Relaxed structures: amorphous Fe50B25Co13Zr12

A learned potential made each cell by melting and quenching, and DFT then relaxed it at 0 K.

A cell of the glass, with its volume free (25 B, 13 Co, 50 Fe and 12 Zr atoms), relaxed in r2SCAN:
100
Lattice="10.3867 0 0 0 10.3867 0 0 0 10.3867" pbc="T T T"
Zr 1.489 4.682 0.009
B 5.803 9.549 0.121
Co 2.112 9.773 0.109
Fe 0.058 0.612 0.252
B 7.556 6.998 0.287
Co 8.016 1.417 0.537
B 6.959 3.334 0.655
Fe 5.666 1.641 0.932
Fe 3.586 5.999 0.961
Fe 0.088 8.583 0.957
B 3.564 1.506 1.078
B 0.672 2.629 1.23
Fe 9.226 3.616 1.232
Co 9.689 6.079 1.298
Co 6.008 7.923 1.421
B 9.048 10.078 1.452
Fe 4.271 9.966 1.563
Fe 5.258 4.404 1.925
Fe 3.106 3.382 2.027
Fe 7.357 5.676 2.015
Fe 1.468 6.895 2.006
Co 8.407 8.126 1.958
Co 1.853 1.334 2.399
Fe 9.591 1.492 2.371
Fe 3.524 7.836 2.455
Fe 1.821 9.375 2.454
Fe 0.951 4.567 2.647
Zr 6.893 10.21 2.605
B 5.152 6.524 2.68
B 9.161 4.819 2.882
Zr 7.228 2.983 3.124
Fe 4.656 1.765 3.177
B 5.234 8.484 3.21
Fe 10.034 9.79 3.351
Fe 3.047 5.545 3.533
B 4.458 3.827 3.8
Zr 9.753 7.103 3.767
Fe 6.979 7.334 3.769
Fe 10.021 3.207 3.915
Fe 3.888 10.047 4.074
B 0.429 1.315 4.172
Fe 5.853 5.31 4.243
B 1.703 0.154 4.263
Fe 8.721 1.254 4.689
Fe 8.133 5.01 4.678
B 5.9 8.987 4.724
Zr 2.566 2.684 4.841
Co 4.479 7.269 4.771
Fe 8.131 9.107 4.901
Fe 6.335 0.704 5.033
Zr 2.116 8.14 4.965
B 4.032 4.776 5.233
B 8.76 3.311 5.484
B 4.439 1.126 5.731
Zr 0.51 5.09 5.725
Zr 5.831 3.234 6.012
Co 6.372 7.528 6.196
Zr 0.005 10.036 6.184
Fe 2.566 0.273 6.265
B 6.837 5.576 6.276
B 5.077 5.722 6.287
Fe 8.675 6.749 6.254
B 6.638 9.473 6.328
B 7.933 0.183 6.434
Fe 0.225 2.419 6.362
Fe 2.889 6.037 6.434
Fe 4.563 9.447 6.394
Fe 8.228 2.055 6.928
B 3.935 4.358 7.154
Co 0.448 7.475 7.205
Fe 8.199 4.388 7.251
Fe 6.04 0.944 7.4
Fe 3.547 2.192 7.356
Fe 8.451 8.703 7.483
Fe 1.897 3.801 7.773
Fe 4.713 7.384 7.852
Fe 2.403 8.734 7.86
B 1.526 5.962 8.013
Co 5.773 4.961 8.074
Co 10.034 5.329 8.233
Fe 1.463 0.977 8.26
Fe 7.321 6.765 8.409
Fe 6.243 9.223 8.395
Fe 8.482 0.435 8.602
Fe 3.379 5.837 8.843
Fe 6.854 2.635 8.945
Fe 0.125 9.303 8.875
Zr 4.07 0.328 9.143
Zr 9.85 2.77 9.07
Fe 9.438 7.157 9.522
B 6.59 0.546 9.627
Zr 4.38 3.507 9.748
B 6.154 7.853 9.809
Fe 7.704 4.87 9.876
Fe 1.721 7.418 9.871
B 9.599 4.965 10.091
Co 4.078 8.156 10.133
Fe 7.99 9.146 10.222
Co 2.069 2.081 10.286
Fe 5.633 5.936 10.299

A cell of the glass, with its volume free (25 B, 13 Co, 50 Fe and 12 Zr atoms), relaxed in r2SCAN:
100
Lattice="10.406 0 0 0 10.406 0 0 0 10.406" pbc="T T T"
Zr 1.925 6.665 0.1
B 5.534 7.312 0.056
Fe 0.158 4.477 0.209
Fe 9.291 1.632 0.344
B 9.832 6.502 0.377
Fe 2.326 9.888 0.426
B 5.902 3.699 0.691
Fe 4.579 5.376 0.829
Fe 6.805 8.824 0.752
B 8.821 9.67 0.909
B 5.977 1.999 1.103
B 0.703 0.666 1.188
Co 2.668 3.943 1.242
Fe 4.155 8.225 1.203
Fe 0.24 8.766 1.302
Fe 4.65 0.292 1.512
Fe 7.404 0.607 1.54
Fe 8.694 7.427 1.722
Fe 2.513 1.565 1.856
B 2.203 8.319 1.877
Co 0.459 2.867 2.042
B 1.422 5.15 2.01
Zr 8.11 3.176 2.186
Fe 4.538 2.976 2.378
Co 9.887 5.391 2.357
Co 3.048 6.444 2.44
Co 6.228 4.694 2.581
Fe 9.688 0.762 2.706
B 7.908 5.742 2.744
B 6.033 1.528 2.823
Zr 5.969 7.214 2.778
Fe 8.313 9.212 3.032
Fe 1.442 10.002 3.011
Fe 0.864 7.258 3.168
Fe 3.533 8.999 3.284
Fe 5.897 9.785 3.298
B 10.266 3.882 3.824
Fe 4.228 4.99 3.823
Co 4.317 1.073 4.024
Co 1.682 4.869 3.968
Fe 7.56 0.794 4.197
Fe 8.859 7.069 4.162
Fe 8.446 4.613 4.427
Zr 1.471 2.093 4.55
B 10.254 5.557 4.484
Co 9.263 2.275 4.635
B 1.728 8.559 4.642
Fe 6.49 5.706 4.89
B 4.765 9.363 4.947
Fe 3.655 3.153 5.042
Zr 6.154 2.966 5.066
Zr 10.094 9.88 5.174
Zr 3.689 7.158 5.34
Fe 2.832 10.146 5.319
Co 0.863 6.88 5.53
Zr 7.143 8.573 5.623
Co 5.759 0.363 5.952
B 4.908 5.063 6.103
Fe 0.28 4.413 6.269
Co 2.74 4.905 6.318
Fe 8.62 5.771 6.548
Fe 8.33 3.231 6.643
Co 8.186 0.727 6.717
Fe 3.84 1.443 6.707
B 1.532 0.708 6.752
Co 1.681 8.826 6.775
Fe 10.34 2.007 6.864
Fe 6.316 6.708 6.968
Fe 9.843 7.948 7.062
Fe 4.578 8.963 7.074
Fe 2.108 2.879 7.304
Fe 4.431 3.593 7.542
Fe 6.595 4.472 7.587
Fe 1.683 6.483 7.726
B 6.634 10.064 7.736
Fe 6.376 1.891 7.833
B 8.262 9.168 7.798
B 8.116 7.318 7.966
Fe 10.218 10.267 8.014
B 4.935 0.312 8.121
B 2.906 8.164 8.267
Fe 2.737 10.36 8.265
B 8.828 1.856 8.417
B 0.902 4.464 8.408
Zr 4.46 6.237 8.491
Fe 9.242 3.84 8.68
Fe 9.945 6.139 8.734
Fe 6.544 8.253 8.806
Fe 0.992 8.611 9.107
Fe 8.181 0.118 9.342
Fe 2.754 4.352 9.251
B 5.566 4.163 9.448
Zr 1.028 2.021 9.501
Fe 4.381 9.054 9.511
Fe 9.089 8.245 9.709
Fe 5.999 0.37 9.921
Zr 4.099 2.127 9.852
Fe 7.287 2.685 9.862
Zr 7.4 5.741 10.223
B 10.33 10.151 10.21

A cell of the glass, with its volume free (25 B, 13 Co, 50 Fe and 12 Zr atoms), relaxed in r2SCAN:
100
Lattice="10.4284 0 0 0 10.4284 0 0 0 10.4284" pbc="T T T"
Fe 7.437 10.163 0.123
Zr 4.473 4.037 0.21
Fe 6.616 6.169 0.228
B 4.472 6.554 0.196
Fe 1.568 7.913 0.203
B 5.098 0.012 0.422
Fe 9.901 3.18 0.494
Fe 1.723 1.849 0.567
Fe 10.195 0.406 0.735
Fe 8.527 7.862 0.694
B 1.479 3.993 0.802
Fe 2.693 10.071 0.885
Fe 6.038 8.4 1.036
Fe 8.636 5.493 1.341
B 0.101 6.836 1.313
Fe 2.54 5.725 1.439
Fe 8.173 1.675 1.459
Fe 3.554 7.846 1.631
B 6.443 2.827 1.668
B 6.695 4.647 1.728
B 4.529 9.674 1.96
Zr 4.035 1.704 2.076
Fe 5.2 6.115 2.1
Fe 0.626 8.952 2.11
Fe 6.207 0.424 2.327
B 7.267 7.316 2.348
B 1.599 0.62 2.406
Fe 0.239 4.874 2.397
Fe 2.017 3.239 2.53
B 3.743 4.54 2.647
Fe 0 1.987 2.651
Zr 8.444 9.673 2.707
Fe 8.338 3.613 2.861
Co 9.318 7.023 2.939
Fe 5.532 3.813 3.147
Fe 1.357 7.022 3.218
B 6.927 2.045 3.328
Co 2.87 9.472 3.26
Fe 5.633 8.386 3.406
B 2.161 5.074 3.482
B 4.68 10.348 3.71
B 9.277 5.248 3.913
Fe 3.759 6.541 3.984
Co 0.428 10.376 4.008
B 10.182 8.381 4.129
Zr 6.875 5.644 4.245
Fe 8.833 1.393 4.308
Co 5.168 1.758 4.426
Fe 3.396 3.766 4.515
Fe 7.909 7.952 4.579
Zr 2.579 1.167 4.861
Zr 0.304 3.581 5.011
B 5.384 3.699 5.127
Fe 1.665 8.499 5.123
Fe 7.315 2.975 5.206
Fe 9.94 6.619 5.446
Fe 4.112 9.287 5.431
Zr 6.708 0.035 5.478
Fe 1.919 5.952 5.466
Co 5.511 7.401 5.538
B 0.089 1.152 5.681
Fe 9.376 9.446 5.782
Fe 4.371 5.207 6.062
B 0.92 10.131 6.102
B 2.502 3.997 6.357
B 6.331 4.381 6.433
Fe 8.505 4.782 6.414
Fe 8.871 1.866 6.736
Co 3.384 7.513 6.777
Co 7.811 7.713 6.831
Zr 4.82 2.442 7.096
Fe 1.485 2.161 7.335
B 2.771 5.696 7.33
Fe 5.746 8.696 7.313
Co 2.516 10.095 7.254
B 4.415 10.304 7.328
Fe 0.75 4.93 7.442
Co 10.388 0.343 7.723
B 7.105 1.43 7.733
Zr 0.908 7.849 7.78
Co 8.037 9.981 7.794
Fe 7.315 3.416 8.024
Co 3.251 4.015 8.206
Zr 5.457 5.95 8.205
Co 9.669 3.448 8.482
Fe 5.863 0.188 8.684
Zr 8.685 5.965 8.753
Fe 7.082 8.194 9.172
B 0.286 1.73 9.336
Co 1.538 3.409 9.35
Zr 3.957 8.689 9.31
Fe 3.665 1.196 9.448
Fe 8.575 1.462 9.354
Fe 2.751 6.103 9.388
Fe 9.542 9.231 9.428
Fe 1.467 10.271 9.373
B 10.194 7.342 10.025
Fe 0.558 5.467 10.143
Fe 6.058 1.814 10.331
Fe 7.517 3.799 10.395

A cell of the glass, with its volume free (25 B, 13 Co, 50 Fe and 12 Zr atoms), relaxed in r2SCAN:
100
Lattice="10.4219 0 0 0 10.4219 0 0 0 10.4219" pbc="T T T"
B 2.732 1.285 0.035
Co 9.179 3.518 0.091
Fe 0.823 4.475 0.532
Co 7.636 5.457 0.658
B 1.518 6.486 0.708
Zr 3.902 7.607 0.831
Fe 2.882 3.214 0.92
Fe 9.81 6.711 0.866
Co 0.869 1.797 0.979
Fe 7.039 2.571 0.987
Fe 7.608 8.162 1.039
B 6.128 6.76 1.234
Zr 4.893 0.134 1.478
Zr 10.006 9.597 1.532
Fe 2.176 10.115 1.539
Fe 7.543 0.298 1.7
Fe 9.312 2.207 2.078
Co 2.866 5.358 2.063
B 0.832 5.849 2.222
Co 1.659 7.736 2.279
Fe 5.034 2.885 2.402
Fe 5.164 5.522 2.584
Fe 9.498 4.847 2.652
B 0.707 0.904 2.769
Fe 7.232 4.114 2.81
B 3.396 8.965 2.795
Fe 2.714 1.625 2.903
Fe 1.051 3.528 2.921
Fe 7.582 6.574 2.864
B 7.363 2.021 2.966
Fe 5.695 8.249 3.009
Fe 9.894 7.295 3.392
Fe 8.013 9.022 3.42
Fe 9.292 0.506 3.9
Fe 3.663 7.205 3.852
B 4.569 1.472 4.005
Fe 6.614 0.502 4.06
Fe 1.608 5.976 4.165
B 0.817 1.526 4.331
Zr 1.378 9.357 4.32
Zr 3.594 3.85 4.471
Fe 4.237 9.851 4.512
Fe 6.172 2.865 4.651
Zr 8.949 2.871 4.819
B 8.17 7.493 4.793
B 0.027 4.939 4.909
Fe 8.526 5.501 4.906
Zr 6.025 5.902 5.158
Fe 2.76 1.232 5.269
Fe 1.122 3.222 5.325
Fe 6.388 8.826 5.382
B 3.546 6.086 5.523
Fe 9.272 9.197 5.534
Co 10.342 6.992 5.746
Fe 4.938 1.268 6.115
Co 2.25 7.382 6.22
Fe 1.781 5.136 6.415
Fe 2.998 9.613 6.613
Zr 0.503 0.897 6.815
Fe 7.17 3.437 6.801
Co 9.776 4.714 6.845
B 7.861 5.284 6.801
Zr 7.487 0.596 6.934
Fe 4.716 7.61 6.876
B 5.02 9.775 6.893
Fe 2.777 2.794 7.094
Fe 4.138 4.976 7.087
Zr 8.093 7.59 7.338
B 0.824 3.456 7.444
Fe 0.568 8.784 7.45
Fe 5.008 2.87 7.922
Co 9.23 2.595 7.997
Fe 6.215 5.391 8.04
B 2.58 8.022 8.038
B 6.09 8.949 7.987
B 9.291 9.915 8.215
Fe 3.298 0.877 8.379
B 2.199 9.629 8.483
Co 5.618 0.499 8.633
Zr 0.641 6.384 8.611
Fe 2.404 4.369 8.812
Co 3.655 6.507 8.773
B 10.376 4.056 8.87
Fe 8.42 5.058 8.856
Co 4.176 8.969 8.883
Fe 7.113 2.886 9.116
Fe 1.176 2.394 9.21
B 3.291 2.669 9.318
Fe 6.145 7.328 9.491
Fe 7.453 9.542 9.509
Fe 0.767 0.124 9.555
Fe 9.65 8.56 9.634
B 8.315 6.999 9.784
Fe 8.935 1.108 9.877
Fe 1.609 8.325 10.095
B 2.988 10.03 10.088
B 6.758 0.982 10.203
Co 4.906 2.1 10.297
Zr 5.07 4.685 10.378
B 2.712 5.528 10.391
